Relaxed structures from a DFT study of the aqueous equilibrium [Hf(O2)(OH)4(H2O)]²⁻ + H2O2 ⇌ [Hf(HO2)(O2)(OH)3(H2O)]²⁻ + H2O; ligand, in any protonation state: peroxide

They can include metastable forms and fragments. Learned potentials proposed many of the starting structures.

A dissolved species (6 H, 1 Hf and 8 O atoms, charge -2, singlet), relaxed in B3LYP-D4 in a continuum of water:
15
pbc="F F F"
Hf 0.306 0.565 -0.174
O -0.032 -1.547 -0.726
O 0.152 -2.51 0.36
O -1.863 0.548 -0.03
O -2.521 -0.715 -0.378
O 2.382 0.575 -0.11
O 0.045 2.539 0.333
O 0.327 0.79 -2.231
O 0.416 -0.318 1.77
H 0.595 0.086 -2.837
H -0.818 2.948 0.475
H -0.383 -0.213 2.306
H 2.838 0.405 0.724
H -1.727 -1.272 -0.609
H 0.283 -1.881 1.126

A dissolved species (4 H, 1 Hf and 7 O atoms, charge -2, singlet), relaxed in B3LYP-D4 in a continuum of water:
12
pbc="F F F"
Hf -0.277 0.299 -0.24
O 0.308 0.229 1.852
O 0.811 -1.061 2.334
O -2.016 -0.794 0.064
O -1.826 -0.441 -1.394
O 0.644 1.195 -1.888
O 1.121 -1.279 -0.238
O -0.809 2.217 0.346
H 1.073 -1.476 1.47
H 0.876 0.654 -2.655
H 1.073 -1.957 -0.926
H -0.979 2.414 1.277

A dissolved species (2 H, 1 Hf and 6 O atoms, charge -2, singlet), relaxed in B3LYP-D4 in a continuum of water:
9
pbc="F F F"
Hf 0.127 -0.104 0.074
O 0.121 -1.315 1.754
O 0.44 0.111 2.152
O 2.126 -0.126 -0.475
O 1.261 -0.713 -1.569
O -0.402 1.869 -0.156
O -1.588 -0.956 -0.728
H -0.453 2.469 0.6
H -1.633 -1.234 -1.652

A dissolved species (6 H, 1 Hf and 8 O atoms, charge -2, singlet), relaxed in B3LYP-D4 in a continuum of water:
15
pbc="F F F"
Hf 0.011 0.115 0.335
O 0.519 -2.59 -1.046
O -0.503 -1.542 -0.977
O -0.31 2.46 -1.646
O 0.698 1.497 -1.194
O 0.272 1.626 1.735
O -0.43 -1.117 1.963
O 1.958 -0.628 0.093
O -1.883 0.773 -0.282
H 2.553 -0.225 -0.555
H -2.414 0.232 -0.884
H -0.687 -2.028 1.766
H 0.046 1.484 2.664
H 1.303 -2.1 -0.689
H -1.133 2.043 -1.282

A dissolved species (6 H, 1 Hf and 8 O atoms, charge -2, singlet), relaxed in B3LYP-D4 in a continuum of water:
15
pbc="F F F"
Hf 0.476 0.566 -0.18
O -1.477 -1.404 -1.493
O -0.187 -0.779 -1.82
O 0.762 1.933 -1.728
O 1.135 2.522 -0.396
O 2.368 -0.301 -0.346
O 0.575 0.913 1.898
O -0.054 -1.584 0.807
O -1.648 0.821 -0.133
H 2.482 -1.259 -0.301
H 0.792 1.817 2.163
H -0.71 -1.925 0.157
H -0.529 -1.518 1.65
H -2.077 0.837 0.733
H -1.908 -0.641 -1.012

A dissolved species (4 H, 1 Hf and 7 O atoms, charge -2, singlet), relaxed in B3LYP-D4 in a continuum of water:
12
pbc="F F F"
Hf 0.268 0.419 -0.05
O 0.467 -1.315 1.24
O -0.011 -2.579 0.672
O 1.292 1.237 -1.657
O 1.896 -0.082 -1.232
O -1.19 1.906 -0.021
O 1.104 1.322 1.617
O -1.081 -0.889 -1.023
H -1.684 2.115 -0.826
H 1.548 0.81 2.306
H -2.03 -0.716 -0.959
H -0.58 -2.228 -0.066

A dissolved species (4 H, 1 Hf and 7 O atoms, charge -2, singlet), relaxed in B3LYP-D4 in a continuum of water:
12
pbc="F F F"
Hf -0.014 0.464 -0.121
O -2.01 0.605 0.465
O -1.814 -0.608 -0.415
O -0.471 -2.277 1.185
O 0.364 -1.083 1.37
O 1.092 -0.639 -1.494
O 1.103 1.566 1.228
O -0.116 2.018 -1.482
H 1.283 -1.563 -1.282
H 0.525 2.166 -2.19
H 1.243 1.254 2.132
H -1.187 -1.904 0.605

A dissolved species (4 H, 1 Hf and 7 O atoms, charge -2, singlet), relaxed in B3LYP-D4 in a continuum of water:
12
pbc="F F F"
Hf 0.363 0.118 0.156
O 0.957 1.111 1.869
O 0.424 -0.263 2.194
O -2.663 -0.24 0.273
O -1.669 0.762 -0.128
O -0.573 -1.796 -0.042
O 2.042 -0.74 -0.708
O 0.727 1.809 -1.025
H -2.113 -1.067 0.178
H -0.526 -2.197 -0.922
H 2.722 -0.146 -1.055
H 0.31 2.649 -0.789

A dissolved species (6 H, 1 Hf and 8 O atoms, charge -2, singlet), relaxed in B3LYP-D4 in a continuum of water:
15
pbc="F F F"
Hf -0.074 -0.18 -0.371
O -1.843 1.051 -0.225
O -2.31 1.364 1.128
O 1.783 -1.218 -0.66
O 3.007 -0.422 -0.606
O -0.908 -2.074 -0.496
O -0.324 -0.251 1.746
O -0.342 0.238 -2.374
O 1.266 1.426 0.014
H 2.623 0.459 -0.334
H -1.023 0.826 -2.727
H -0.678 -1.076 2.107
H -0.839 -2.72 0.22
H 1.332 1.763 0.918
H -1.671 0.815 1.661

A dissolved species (4 H, 1 Hf and 7 O atoms, charge -2, singlet), relaxed in B3LYP-D4 in a continuum of water:
12
pbc="F F F"
Hf -0.199 0.205 0.32
O -1.428 0.073 -1.355
O -0.076 0.601 -1.766
O 1.236 -1.695 -1.652
O 0.714 -1.692 -0.279
O -1.265 1.803 1.122
O -0.744 -1.011 1.908
O 1.598 1.117 0.711
H -2.23 1.829 1.063
H 2.112 1.578 0.035
H 0.84 -0.848 -1.995
H -0.558 -1.96 1.888

A dissolved species (6 H, 1 Hf and 8 O atoms, charge -2, singlet), relaxed in B3LYP-D4 in a continuum of water:
15
pbc="F F F"
Hf 0.235 0.055 -0.581
O 0.435 -0.492 1.55
O -0.738 -1.138 2.137
O -0.172 1.984 0.296
O 0.026 2.101 1.74
O -1.784 -0.555 -0.201
O -0.187 0.853 -2.424
O 2.254 0.565 -0.495
O 0.653 -1.878 -1.192
H 1.019 -2.555 -0.608
H -2.432 0.157 -0.106
H -1.384 -1.04 1.38
H 0.23 1.15 1.967
H -1.073 0.91 -2.805
H 2.918 -0.118 -0.657

A dissolved species (4 H, 1 Hf and 7 O atoms, charge -2, singlet), relaxed in B3LYP-D4 in a continuum of water:
12
pbc="F F F"
Hf 0.236 0.353 -0.128
O -1.585 -0.631 2.187
O -1.596 0.261 1.025
O 2.042 1.371 -0.059
O 1.125 1.8 1.066
O 0.761 -0.839 -1.769
O -0.903 1.577 -1.339
O 0.651 -1.356 1.036
H 0.803 -0.413 -2.636
H -1.541 1.259 -1.992
H -0.766 -1.161 1.987
H 0.775 -2.22 0.622

A dissolved species (6 H, 1 Hf and 8 O atoms, charge -2, singlet), relaxed in B3LYP-D4 in a continuum of water:
15
pbc="F F F"
Hf -0.155 -0.442 0.131
O -1.563 2.288 -0.299
O -0.944 1.487 0.761
O -0.75 0.313 -1.776
O -1.768 -0.625 -1.214
O 1.013 -1.955 -0.707
O 1.733 0.897 -0.519
O 0.995 -0.224 1.904
O -1.279 -1.752 1.307
H 1.488 1.713 -0.984
H 1.713 -1.74 -1.336
H -1.344 1.717 -1.093
H -2.077 -2.108 0.893
H 0.719 -0.757 2.661
H 2.219 1.188 0.27

A dissolved species (4 H, 1 Hf and 7 O atoms, charge -2, singlet), relaxed in B3LYP-D4 in a continuum of water:
12
pbc="F F F"
Hf -0.458 -0.08 0.005
O -0.99 0.357 1.979
O -2.184 0.457 1.075
O -0.524 -2.174 0.032
O 0.462 -1.699 -1.016
O 1.551 -0.426 1.296
O -1.755 0.231 -1.618
O 0.751 1.517 -0.613
H 1.775 0.303 1.897
H 2.342 -0.559 0.749
H -1.357 0.001 -2.47
H 0.386 2.072 -1.316

A dissolved species (6 H, 1 Hf and 8 O atoms, charge -2, singlet), relaxed in B3LYP-D4 in a continuum of water:
15
pbc="F F F"
Hf -0.068 -0.026 -0.428
O -0.135 2.726 1.04
O -0.996 1.641 0.574
O -1.985 -0.974 -0.236
O -2.238 -1.707 1.002
O 1.61 1.224 -0.178
O 0.283 -1.089 1.394
O 0.996 -1.53 -1.4
O -0.729 0.635 -2.279
H 1.58 -2.107 -0.889
H 0.424 -0.546 2.182
H 2.445 0.88 0.164
H -0.597 0.118 -3.085
H -1.336 -1.642 1.427
H 0.746 2.397 0.712

A dissolved species with 12 outer waters (30 H, 1 Hf and 20 O atoms, charge -2, singlet), relaxed in B3LYP-D4 in a continuum of water:
51
pbc="F F F"
Hf -0.186 0.166 0.119
O -1.66 -1.876 -1.72
O -0.322 -1.349 -1.477
O 0.295 1.426 -1.496
O 0.197 2.199 -0.236
O 1.793 -0.53 0.348
O -0.423 0.857 2.118
O -0.724 -1.785 1.345
O -2.274 0.16 -0.223
H 2.015 -1.301 -0.202
H -0.222 1.792 2.261
H -0.145 -2.566 1.182
H -0.655 -1.649 2.315
H -2.798 0.133 0.598
H -2.201 -1.228 -1.182
O -3.485 1.96 -1.847
H -3.096 1.278 -1.236
H -2.845 1.961 -2.596
O 2.388 -1.792 2.693
H 1.66 -1.548 3.3
H 2.203 -1.253 1.879
O -1.355 1.766 -3.646
H -1.502 0.831 -3.917
H -0.762 1.703 -2.855
O 1.701 -3.086 -1.351
H 0.889 -2.522 -1.465
H 1.575 -3.494 -0.47
O 3.941 1.008 0.143
H 4.712 0.555 0.513
H 3.162 0.39 0.272
O 2.854 1.608 -2.436
H 1.925 1.545 -2.099
H 3.396 1.407 -1.648
O 2.486 3.338 0.731
H 1.66 2.949 0.35
H 3.135 2.612 0.626
O -1.939 3.895 -0.455
H -1.15 3.305 -0.364
H -2.584 3.326 -0.928
O 1.163 -3.812 1.313
H 1.693 -3.224 1.911
H 0.997 -4.628 1.808
O -1.847 -0.923 -4.268
H -1.844 -1.318 -3.359
H -2.756 -1.033 -4.584
O -0.018 -0.974 3.935
H -0.156 -0.142 3.393
H -0.543 -0.872 4.742
O -3.087 0.479 2.608
H -3.147 -0.377 3.057
H -2.113 0.635 2.499

A dissolved species with 12 outer waters (30 H, 1 Hf and 20 O atoms, charge -2, singlet), relaxed in B3LYP-D4 in a continuum of water:
51
pbc="F F F"
Hf -0.05 0.038 0.368
O -1.672 -2.047 -1.403
O -0.667 -1 -1.463
O 0.719 1.217 -1.165
O 1.247 1.691 0.144
O 1.582 -1.256 0.608
O -0.13 0.488 2.449
O -1.173 -1.828 1.182
O -1.985 0.964 0.284
H 1.438 -2.118 1.019
H -0.078 1.43 2.708
H -1.642 -2.184 0.393
H -1.832 -1.591 1.877
H -2.431 0.999 1.142
H -2.51 -1.517 -1.527
O 0.522 3.467 -2.635
H 0.368 4.148 -1.964
H 0.57 2.625 -2.109
O 1.044 -1.663 -3.391
H 0.397 -1.351 -2.695
H 0.731 -2.572 -3.557
O -2.313 3.486 -0.55
H -3.101 3.802 -0.084
H -2.212 2.532 -0.264
O -3.617 -0.215 -1.457
H -3.059 0.271 -0.777
H -4.434 -0.454 -0.995
O -0.118 3.261 3.212
H -0.072 3.65 2.301
H -1.016 3.456 3.521
O -0.743 -3.974 -3.191
H -0.416 -4.7 -2.638
H -1.13 -3.33 -2.554
O -2.416 -0.59 3.266
H -2.285 -1.027 4.121
H -1.556 -0.107 3.078
O 0.148 4.098 0.617
H -0.75 4.002 0.225
H 0.588 3.23 0.401
O 3.129 -1.486 -1.543
H 2.558 -1.448 -0.72
H 2.471 -1.558 -2.275
O 3.832 1.153 -0.648
H 2.94 1.39 -0.294
H 3.685 0.275 -1.057
O 4.585 -3.798 -1.535
H 4.039 -2.97 -1.531
H 3.937 -4.517 -1.563
O 1.273 -1.029 4.147
H 0.757 -0.448 3.518
H 0.849 -0.895 5.007

A dissolved species with 12 outer waters (30 H, 1 Hf and 20 O atoms, charge -2, singlet), relaxed in B3LYP-D4 in a continuum of water:
51
pbc="F F F"
Hf 1.141 0.079 0.167
O 0.267 -1.947 -0.168
O 0.229 -2.796 1.014
O -1.022 0.546 0.054
O -1.917 -0.534 -0.325
O 3.109 -0.499 0.368
O 1.288 2.038 0.621
O 1.3 0.205 -1.903
O 0.867 -0.592 2.189
H 1.775 -0.446 -2.456
H 0.593 2.655 0.91
H 0.136 -0.158 2.659
H 3.424 -0.676 1.273
H -1.276 -1.304 -0.295
H 0.448 -2.11 1.717
O -1.177 -0.338 -3.061
H -0.291 -0.069 -2.715
H -1.707 -0.374 -2.24
O -1.062 3.734 1.341
H -1.286 3.525 0.4
H -1.442 2.992 1.855
O -2.267 -3.567 1.911
H -2.061 -4 2.753
H -1.388 -3.298 1.546
O -0.109 -2.954 -2.65
H 0.044 -2.738 -1.694
H -0.606 -2.165 -2.959
O -1.562 2.832 -1.229
H -0.776 2.913 -1.813
H -1.437 1.936 -0.816
O -3.545 -1.063 1.893
H -3.06 -0.788 1.083
H -3.172 -1.957 2.056
O -2.114 6.155 2.112
H -1.768 5.273 1.828
H -3.067 6.108 1.948
O -1.704 1.194 2.557
H -2.464 0.609 2.727
H -1.443 0.941 1.629
O 0.783 2.71 -2.801
H 0.569 2.643 -3.744
H 1.021 1.782 -2.528
O 2.335 -2.011 -3.407
H 2.473 -2.057 -4.364
H 1.46 -2.447 -3.233
O 3.267 -0.909 3.316
H 3.35 -1.847 3.543
H 2.327 -0.804 2.997
O 4.154 -2.39 -1.299
H 3.789 -1.708 -0.679
H 3.573 -2.323 -2.085

A dissolved species with 12 outer waters (30 H, 1 Hf and 20 O atoms, charge -2, singlet), relaxed in B3LYP-D4 in a continuum of water:
51
pbc="F F F"
Hf -0.088 -0.07 0.283
O -0.52 -2.15 -0.305
O -0.457 -3.099 0.803
O -2.249 0.06 0.108
O -2.914 -1.086 -0.497
O 1.968 -0.315 0.629
O -0.251 1.948 0.665
O 0.233 0.136 -1.761
O -0.305 -0.899 2.221
H 0.522 -0.615 -2.319
H -1.024 2.424 0.316
H -1.155 -0.83 2.706
H 2.213 -0.654 1.51
H -2.151 -1.733 -0.543
H -0.39 -2.466 1.576
O -2.787 -0.814 3.566
H -3.339 -1.328 2.92
H -2.766 -1.359 4.366
O 3.567 1.828 0.183
H 3.019 2.565 0.538
H 3.022 1.022 0.39
O 2.388 1.765 -2.33
H 1.625 1.171 -2.113
H 2.896 1.816 -1.485
O -4.213 -2.168 1.667
H -3.846 -1.72 0.866
H -3.795 -3.059 1.617
O 2.035 -1.336 3.384
H 2.239 -0.601 3.98
H 1.1 -1.166 3.071
O -2.892 2.481 -0.903
H -2.778 1.565 -0.539
H -2.313 2.466 -1.699
O 0.976 4.056 -2.629
H 1.564 3.267 -2.481
H 0.859 4.447 -1.75
O 1.441 -1.993 -3.208
H 1.821 -1.642 -4.027
H 2.169 -1.924 -2.539
O -1.097 2.164 -3.025
H -0.637 1.389 -2.607
H -0.448 2.895 -2.935
O 1.72 3.696 1.136
H 1.594 4.435 0.522
H 0.959 3.074 0.952
O 3.298 -1.741 -1.209
H 4.046 -1.189 -1.48
H 2.817 -1.201 -0.518
O -2.742 -4.504 1.327
H -1.922 -4.015 1.061
H -3.013 -4.992 0.535
